Relaxed structures from a DFT study of Br2 adsorbed on Ru(0001), with a full layer of H in fcc hollows

They can include metastable forms and reference structures, such as a clean host or a free molecule. Learned potentials proposed many of the starting structures, and made any amorphous part.

A slab (Br2H16Ru64), relaxed in r2SCAN+rVV10 with the first 32 atoms held:
82
Lattice="10.788 0 0 -5.394 9.3427 0 0 0 24" pbc="T T F"
Ru 0 1.557 5
Ru 2.697 1.557 5
Ru 5.394 1.557 5
Ru 8.091 1.557 5
Ru -1.349 3.893 5
Ru 1.349 3.893 5
Ru 4.045 3.893 5
Ru 6.743 3.893 5
Ru -2.697 6.229 5
Ru 0 6.229 5
Ru 2.697 6.229 5
Ru 5.394 6.229 5
Ru -4.045 8.564 5
Ru -1.349 8.564 5
Ru 1.349 8.564 5
Ru 4.045 8.564 5
Ru 1.349 0.779 7.126
Ru 4.045 0.779 7.126
Ru 6.743 0.779 7.126
Ru 9.44 0.779 7.126
Ru 0 3.114 7.126
Ru 2.697 3.114 7.126
Ru 5.394 3.114 7.126
Ru 8.091 3.114 7.126
Ru -1.349 5.45 7.126
Ru 1.349 5.45 7.126
Ru 4.045 5.45 7.126
Ru 6.743 5.45 7.126
Ru -2.697 7.786 7.126
Ru 0 7.786 7.126
Ru 2.697 7.786 7.126
Ru 5.394 7.786 7.126
Ru 0.007 1.555 9.233
Ru 2.701 1.554 9.237
Ru 5.399 1.555 9.228
Ru 8.097 1.554 9.234
Ru -1.344 3.891 9.232
Ru 1.354 3.89 9.232
Ru 4.05 3.89 9.231
Ru 6.747 3.889 9.229
Ru -2.692 6.226 9.232
Ru 0.005 6.226 9.232
Ru 2.702 6.226 9.232
Ru 5.399 6.226 9.237
Ru -4.041 8.562 9.235
Ru -1.344 8.562 9.232
Ru 1.353 8.562 9.232
Ru 4.051 8.56 9.233
Ru 1.36 0.776 11.345
Ru 4.054 0.773 11.337
Ru 6.749 0.775 11.337
Ru 9.431 0.784 11.326
Ru 0.007 3.112 11.336
Ru 2.704 3.113 11.339
Ru 5.402 3.11 11.335
Ru 8.098 3.111 11.337
Ru -1.341 5.445 11.337
Ru 1.356 5.446 11.337
Ru 4.05 5.445 11.339
Ru 6.751 5.446 11.337
Ru -2.682 7.777 11.334
Ru 0.007 7.782 11.337
Ru 2.703 7.781 11.336
Ru 5.402 7.777 11.344
H 10.774 0.007 12.338
H -1.339 2.34 12.373
H 1.359 2.347 12.372
H 4.053 2.328 12.372
H 6.75 2.331 12.373
H -2.689 4.666 12.373
H 0.009 4.667 12.372
H 2.708 4.666 12.376
H 5.404 4.669 12.371
H -4.022 6.976 12.363
H -1.335 7 12.375
H 1.357 7.002 12.372
H 4.043 6.993 12.372
H -2.659 9.338 12.363
H 0.009 9.338 12.373
H 2.698 9.332 12.373
Br -4.889 9.073 14.499
Br -4.702 8.98 16.863

A slab (Br2H16Ru64), relaxed in r2SCAN+rVV10 with the first 32 atoms held:
82
Lattice="10.788 0 0 -5.394 9.3427 0 0 0 24" pbc="T T F"
Ru 0 1.557 5
Ru 2.697 1.557 5
Ru 5.394 1.557 5
Ru 8.091 1.557 5
Ru -1.349 3.893 5
Ru 1.349 3.893 5
Ru 4.045 3.893 5
Ru 6.743 3.893 5
Ru -2.697 6.229 5
Ru 0 6.229 5
Ru 2.697 6.229 5
Ru 5.394 6.229 5
Ru -4.045 8.564 5
Ru -1.349 8.564 5
Ru 1.349 8.564 5
Ru 4.045 8.564 5
Ru 1.349 0.779 7.126
Ru 4.045 0.779 7.126
Ru 6.743 0.779 7.126
Ru 9.44 0.779 7.126
Ru 0 3.114 7.126
Ru 2.697 3.114 7.126
Ru 5.394 3.114 7.126
Ru 8.091 3.114 7.126
Ru -1.349 5.45 7.126
Ru 1.349 5.45 7.126
Ru 4.045 5.45 7.126
Ru 6.743 5.45 7.126
Ru -2.697 7.786 7.126
Ru 0 7.786 7.126
Ru 2.697 7.786 7.126
Ru 5.394 7.786 7.126
Ru 0.006 1.552 9.233
Ru 2.701 1.555 9.235
Ru 5.399 1.554 9.232
Ru 8.096 1.555 9.232
Ru -1.343 3.89 9.234
Ru 1.355 3.891 9.233
Ru 4.05 3.89 9.237
Ru 6.748 3.891 9.228
Ru -2.693 6.225 9.229
Ru 0.005 6.226 9.232
Ru 2.702 6.226 9.232
Ru 5.399 6.226 9.231
Ru -4.041 8.562 9.237
Ru -1.344 8.562 9.232
Ru 1.354 8.561 9.232
Ru 4.051 8.562 9.232
Ru 1.357 0.77 11.344
Ru 4.06 0.77 11.334
Ru 6.75 0.775 11.337
Ru 9.445 0.774 11.336
Ru -0.008 3.12 11.325
Ru 2.708 3.112 11.345
Ru 5.402 3.109 11.337
Ru 8.097 3.111 11.337
Ru -1.342 5.446 11.337
Ru 1.356 5.448 11.336
Ru 4.052 5.448 11.339
Ru 6.751 5.445 11.335
Ru -2.688 7.782 11.337
Ru 0.007 7.781 11.337
Ru 2.704 7.782 11.337
Ru 5.399 7.781 11.339
H 1.334 2.344 12.34
H 4.084 2.331 12.361
H 6.752 2.331 12.373
H 9.441 2.325 12.373
H -2.689 4.667 12.373
H 0.01 4.676 12.373
H 2.708 4.682 12.371
H 5.401 4.664 12.372
H -4.035 7.005 12.371
H -1.34 7.002 12.373
H 1.358 7.002 12.372
H 4.056 7.001 12.376
H -2.674 9.312 12.362
H 0.013 9.335 12.375
H 2.706 9.338 12.372
H 5.391 9.328 12.372
Br 1.879 2.044 14.497
Br 2.084 1.931 16.859

A slab (Br2H16Ru64), relaxed in r2SCAN+rVV10 with the first 32 atoms held:
82
Lattice="10.788 0 0 -5.394 9.3427 0 0 0 24" pbc="T T F"
Ru 0 1.557 5
Ru 2.697 1.557 5
Ru 5.394 1.557 5
Ru 8.091 1.557 5
Ru -1.349 3.893 5
Ru 1.349 3.893 5
Ru 4.045 3.893 5
Ru 6.743 3.893 5
Ru -2.697 6.229 5
Ru 0 6.229 5
Ru 2.697 6.229 5
Ru 5.394 6.229 5
Ru -4.045 8.564 5
Ru -1.349 8.564 5
Ru 1.349 8.564 5
Ru 4.045 8.564 5
Ru 1.349 0.779 7.126
Ru 4.045 0.779 7.126
Ru 6.743 0.779 7.126
Ru 9.44 0.779 7.126
Ru 0 3.114 7.126
Ru 2.697 3.114 7.126
Ru 5.394 3.114 7.126
Ru 8.091 3.114 7.126
Ru -1.349 5.45 7.126
Ru 1.349 5.45 7.126
Ru 4.045 5.45 7.126
Ru 6.743 5.45 7.126
Ru -2.697 7.786 7.126
Ru 0 7.786 7.126
Ru 2.697 7.786 7.126
Ru 5.394 7.786 7.126
Ru 0.005 1.555 9.235
Ru 2.702 1.554 9.232
Ru 5.399 1.555 9.232
Ru 8.096 1.552 9.233
Ru -1.342 3.891 9.233
Ru 1.353 3.89 9.237
Ru 4.051 3.891 9.228
Ru 6.748 3.89 9.233
Ru -2.692 6.226 9.232
Ru 0.005 6.225 9.232
Ru 2.702 6.226 9.231
Ru 5.398 6.225 9.228
Ru -4.041 8.562 9.232
Ru -1.343 8.561 9.232
Ru 1.354 8.562 9.232
Ru 4.05 8.562 9.237
Ru 1.363 0.77 11.334
Ru 4.053 0.775 11.337
Ru 6.749 0.774 11.336
Ru 9.447 0.769 11.343
Ru 0.011 3.111 11.346
Ru 2.705 3.109 11.337
Ru 5.4 3.111 11.337
Ru 8.082 3.119 11.326
Ru -1.341 5.448 11.336
Ru 1.355 5.448 11.339
Ru 4.054 5.445 11.335
Ru 6.749 5.446 11.337
Ru -2.69 7.781 11.337
Ru 0.007 7.782 11.337
Ru 2.702 7.781 11.339
Ru 5.402 7.782 11.337
H 9.425 2.342 12.339
H 1.388 2.332 12.361
H 4.055 2.331 12.373
H 6.744 2.326 12.374
H -2.687 4.676 12.373
H 0.012 4.683 12.371
H 2.704 4.664 12.372
H 5.402 4.667 12.373
H -4.037 7.002 12.373
H -1.34 7.002 12.372
H 1.359 7.001 12.376
H 4.056 7.004 12.371
H -5.372 9.312 12.363
H -2.684 9.335 12.375
H 0.009 9.338 12.372
H 2.695 9.329 12.372
Br -0.797 2.094 14.501
Br -0.58 2.02 16.863

A slab (Br2H16Ru64), relaxed in rev-vdW-DF2 with the first 32 atoms held:
82
Lattice="10.8452 0 0 -5.4226 9.3922 0 0 0 24.1272" pbc="T T F"
Ru 0 1.565 5.027
Ru 2.711 1.565 5.027
Ru 5.423 1.565 5.027
Ru 8.134 1.565 5.027
Ru -1.356 3.914 5.027
Ru 1.356 3.914 5.027
Ru 4.066 3.914 5.027
Ru 6.779 3.914 5.027
Ru -2.711 6.262 5.027
Ru 0 6.262 5.027
Ru 2.711 6.262 5.027
Ru 5.423 6.262 5.027
Ru -4.066 8.609 5.027
Ru -1.356 8.609 5.027
Ru 1.356 8.609 5.027
Ru 4.066 8.609 5.027
Ru 1.356 0.783 7.164
Ru 4.066 0.783 7.164
Ru 6.779 0.783 7.164
Ru 9.49 0.783 7.164
Ru 0 3.131 7.164
Ru 2.711 3.131 7.164
Ru 5.423 3.131 7.164
Ru 8.134 3.131 7.164
Ru -1.356 5.479 7.164
Ru 1.356 5.479 7.164
Ru 4.066 5.479 7.164
Ru 6.779 5.479 7.164
Ru -2.711 7.827 7.164
Ru 0 7.827 7.164
Ru 2.711 7.827 7.164
Ru 5.423 7.827 7.164
Ru 0.008 1.563 9.282
Ru 2.715 1.563 9.286
Ru 5.428 1.563 9.276
Ru 8.14 1.563 9.28
Ru -1.351 3.911 9.28
Ru 1.361 3.91 9.28
Ru 4.072 3.911 9.28
Ru 6.782 3.91 9.277
Ru -2.706 6.259 9.28
Ru 0.006 6.259 9.28
Ru 2.717 6.259 9.281
Ru 5.427 6.26 9.285
Ru -4.063 8.609 9.284
Ru -1.351 8.606 9.28
Ru 1.36 8.607 9.28
Ru 4.072 8.605 9.281
Ru 1.363 0.778 11.412
Ru 4.077 0.779 11.394
Ru 6.783 0.78 11.394
Ru 9.478 0.79 11.382
Ru 0.007 3.129 11.395
Ru 2.717 3.129 11.398
Ru 5.43 3.126 11.393
Ru 8.139 3.127 11.395
Ru -1.349 5.474 11.396
Ru 1.362 5.476 11.395
Ru 4.07 5.473 11.398
Ru 6.786 5.476 11.395
Ru -2.696 7.818 11.392
Ru 0.007 7.823 11.396
Ru 2.718 7.823 11.395
Ru 5.43 7.818 11.403
H 2.759 0 12.423
H 10.812 0.007 12.411
H 4.071 2.34 12.44
H 6.784 2.345 12.44
H -1.346 2.351 12.441
H 1.365 2.362 12.439
H -2.704 4.691 12.44
H 0.007 4.692 12.44
H 2.72 4.691 12.444
H 5.432 4.694 12.438
H -4.048 7.01 12.431
H -1.343 7.036 12.443
H 1.363 7.04 12.439
H 4.065 7.032 12.441
H 0.007 9.388 12.441
H 2.714 9.384 12.441
Br -4.652 9.162 14.509
Br -4.358 9.154 16.902

A slab (Br2H16Ru64), relaxed in vdW-DF2 with the first 32 atoms held:
82
Lattice="11.1785 0 0 -5.5893 9.6809 0 0 0 24.8688" pbc="T T F"
Ru 0 1.613 5.181
Ru 2.795 1.613 5.181
Ru 5.589 1.613 5.181
Ru 8.384 1.613 5.181
Ru -1.398 4.034 5.181
Ru 1.398 4.034 5.181
Ru 4.191 4.034 5.181
Ru 6.987 4.034 5.181
Ru -2.795 6.455 5.181
Ru 0 6.455 5.181
Ru 2.795 6.455 5.181
Ru 5.589 6.455 5.181
Ru -4.191 8.874 5.181
Ru -1.398 8.874 5.181
Ru 1.398 8.874 5.181
Ru 4.191 8.874 5.181
Ru 1.398 0.807 7.384
Ru 4.191 0.807 7.384
Ru 6.987 0.807 7.384
Ru 9.782 0.807 7.384
Ru 0 3.227 7.384
Ru 2.795 3.227 7.384
Ru 5.589 3.227 7.384
Ru 8.384 3.227 7.384
Ru -1.398 5.647 7.384
Ru 1.398 5.647 7.384
Ru 4.191 5.647 7.384
Ru 6.987 5.647 7.384
Ru -2.795 8.068 7.384
Ru 0 8.068 7.384
Ru 2.795 8.068 7.384
Ru 5.589 8.068 7.384
Ru 0.007 1.61 9.567
Ru 2.8 1.611 9.569
Ru 5.595 1.611 9.563
Ru 8.39 1.61 9.569
Ru -1.392 4.031 9.566
Ru 1.403 4.03 9.565
Ru 4.198 4.031 9.565
Ru 6.991 4.03 9.563
Ru -2.789 6.451 9.566
Ru 0.006 6.451 9.566
Ru 2.8 6.45 9.566
Ru 5.594 6.452 9.569
Ru -4.186 8.873 9.568
Ru -1.392 8.871 9.565
Ru 1.402 8.871 9.566
Ru 4.197 8.87 9.565
Ru 4.202 0.803 11.746
Ru 6.991 0.803 11.748
Ru 9.774 0.811 11.738
Ru 0.006 3.228 11.745
Ru 2.801 3.226 11.747
Ru 5.596 3.223 11.745
Ru 8.391 3.223 11.748
Ru -1.392 5.643 11.747
Ru 1.404 5.644 11.746
Ru 4.195 5.642 11.748
Ru 6.994 5.645 11.747
Ru -2.782 8.059 11.743
Ru 0.006 8.064 11.747
Ru 2.801 8.064 11.746
Ru 5.595 8.053 11.745
Ru 1.405 0.804 11.759
H 5.581 9.677 12.739
H -1.394 2.427 12.767
H 1.407 2.433 12.761
H 4.195 2.415 12.768
H 6.992 2.418 12.768
H -2.79 4.836 12.768
H 0.005 4.839 12.768
H 2.801 4.837 12.772
H 5.595 4.838 12.766
H -4.178 7.244 12.764
H -1.389 7.256 12.77
H 1.403 7.258 12.767
H 4.191 7.252 12.768
H -2.768 9.678 12.755
H 0.006 9.678 12.771
H 2.793 9.675 12.769
Br 0.591 0.092 15.118
Br 0.847 0.164 17.566

A slab (Br2H16Ru64), relaxed in rev-vdW-DF2 with the first 32 atoms held:
82
Lattice="10.8452 0 0 -5.4226 9.3922 0 0 0 24.1272" pbc="T T F"
Ru 0 1.565 5.027
Ru 2.711 1.565 5.027
Ru 5.423 1.565 5.027
Ru 8.134 1.565 5.027
Ru -1.356 3.914 5.027
Ru 1.356 3.914 5.027
Ru 4.066 3.914 5.027
Ru 6.779 3.914 5.027
Ru -2.711 6.262 5.027
Ru 0 6.262 5.027
Ru 2.711 6.262 5.027
Ru 5.423 6.262 5.027
Ru -4.066 8.609 5.027
Ru -1.356 8.609 5.027
Ru 1.356 8.609 5.027
Ru 4.066 8.609 5.027
Ru 1.356 0.783 7.164
Ru 4.066 0.783 7.164
Ru 6.779 0.783 7.164
Ru 9.49 0.783 7.164
Ru 0 3.131 7.164
Ru 2.711 3.131 7.164
Ru 5.423 3.131 7.164
Ru 8.134 3.131 7.164
Ru -1.356 5.479 7.164
Ru 1.356 5.479 7.164
Ru 4.066 5.479 7.164
Ru 6.779 5.479 7.164
Ru -2.711 7.827 7.164
Ru 0 7.827 7.164
Ru 2.711 7.827 7.164
Ru 5.423 7.827 7.164
Ru 0.004 1.565 9.278
Ru 2.724 1.56 9.305
Ru 5.419 1.561 9.294
Ru 8.138 1.565 9.269
Ru -1.346 3.912 9.293
Ru 1.36 3.91 9.276
Ru 4.062 3.908 9.299
Ru 6.778 3.907 9.266
Ru -2.702 6.263 9.271
Ru 0.002 6.259 9.265
Ru 2.719 6.258 9.27
Ru 5.423 6.256 9.272
Ru -4.062 8.614 9.297
Ru -1.351 8.615 9.295
Ru 1.358 8.602 9.275
Ru 4.07 8.608 9.275
Ru 1.342 0.794 11.407
Ru 6.801 0.782 11.378
Ru 9.468 0.766 11.381
Ru 0.012 3.101 11.4
Ru 2.703 3.121 11.405
Ru 5.457 3.141 11.388
Ru 8.12 3.122 11.388
Ru -1.383 5.497 11.384
Ru 4.101 5.492 11.387
Ru 6.782 5.478 11.38
Ru -2.707 7.79 11.387
Ru 0.002 7.826 11.371
Ru 2.734 7.839 11.384
Ru 5.417 7.814 11.389
Ru 4.097 0.763 11.503
Ru 1.358 5.494 11.499
H 9.438 2.339 12.404
H 4.098 2.466 12.373
H -2.697 4.687 12.433
H -0.038 4.727 12.378
H 2.74 4.747 12.395
H 5.425 4.694 12.443
H -4.067 7.051 12.438
H 1.367 7.058 12.417
H -2.8 9.307 12.365
H 0.161 9.296 12.408
H 5.376 9.347 12.411
H 2.727 9.382 12.444
H 6.775 2.342 12.452
H 4.066 7.038 12.452
H -1.35 7.051 12.456
H 1.348 5.459 13.109
Br 1.345 2.354 13.487
Br 4.258 0.67 14.194

A slab (Br2H16Ru64), relaxed in vdW-DF2 with the first 32 atoms held:
82
Lattice="11.1785 0 0 -5.5893 9.6809 0 0 0 24.8688" pbc="T T F"
Ru 0 1.613 5.181
Ru 2.795 1.613 5.181
Ru 5.589 1.613 5.181
Ru 8.384 1.613 5.181
Ru -1.398 4.034 5.181
Ru 1.398 4.034 5.181
Ru 4.191 4.034 5.181
Ru 6.987 4.034 5.181
Ru -2.795 6.455 5.181
Ru 0 6.455 5.181
Ru 2.795 6.455 5.181
Ru 5.589 6.455 5.181
Ru -4.191 8.874 5.181
Ru -1.398 8.874 5.181
Ru 1.398 8.874 5.181
Ru 4.191 8.874 5.181
Ru 1.398 0.807 7.384
Ru 4.191 0.807 7.384
Ru 6.987 0.807 7.384
Ru 9.782 0.807 7.384
Ru 0 3.227 7.384
Ru 2.795 3.227 7.384
Ru 5.589 3.227 7.384
Ru 8.384 3.227 7.384
Ru -1.398 5.647 7.384
Ru 1.398 5.647 7.384
Ru 4.191 5.647 7.384
Ru 6.987 5.647 7.384
Ru -2.795 8.068 7.384
Ru 0 8.068 7.384
Ru 2.795 8.068 7.384
Ru 5.589 8.068 7.384
Ru 6.986 4.026 9.55
Ru 0.006 6.45 9.546
Ru 0.004 1.613 9.56
Ru 2.812 1.606 9.591
Ru 5.585 1.608 9.58
Ru 8.389 1.613 9.552
Ru -1.385 4.031 9.58
Ru 1.402 4.034 9.559
Ru 4.184 4.026 9.591
Ru 2.801 6.45 9.553
Ru 5.589 6.448 9.554
Ru -2.786 6.455 9.556
Ru -4.186 8.881 9.585
Ru -1.392 8.882 9.581
Ru 1.4 8.865 9.561
Ru 4.195 8.872 9.56
Ru 7.019 0.812 11.724
Ru 9.759 0.789 11.727
Ru 0.021 3.189 11.746
Ru 5.637 3.24 11.737
Ru 8.362 3.217 11.736
Ru 6.989 5.647 11.73
Ru -1.431 5.677 11.728
Ru 4.233 5.668 11.734
Ru -2.785 8.017 11.734
Ru -0.002 8.057 11.714
Ru 2.825 8.081 11.733
Ru 5.582 8.052 11.738
Ru 1.376 0.828 11.751
Ru 2.772 3.212 11.751
Ru 4.227 0.785 11.879
Ru 1.401 5.666 11.897
H 9.728 2.425 12.716
H 4.216 2.534 12.668
H -0.055 4.861 12.677
H 2.84 4.884 12.703
H 1.413 7.289 12.738
H -2.882 9.607 12.654
H 0.152 9.597 12.696
H 5.547 9.631 12.729
H 6.992 2.416 12.789
H -2.784 4.831 12.756
H 5.591 4.842 12.771
H -4.197 7.269 12.765
H -1.395 7.262 12.793
H 4.194 7.261 12.787
H 2.811 9.671 12.774
H 1.39 5.626 13.514
Br 1.36 2.428 13.958
Br 4.411 0.67 14.656
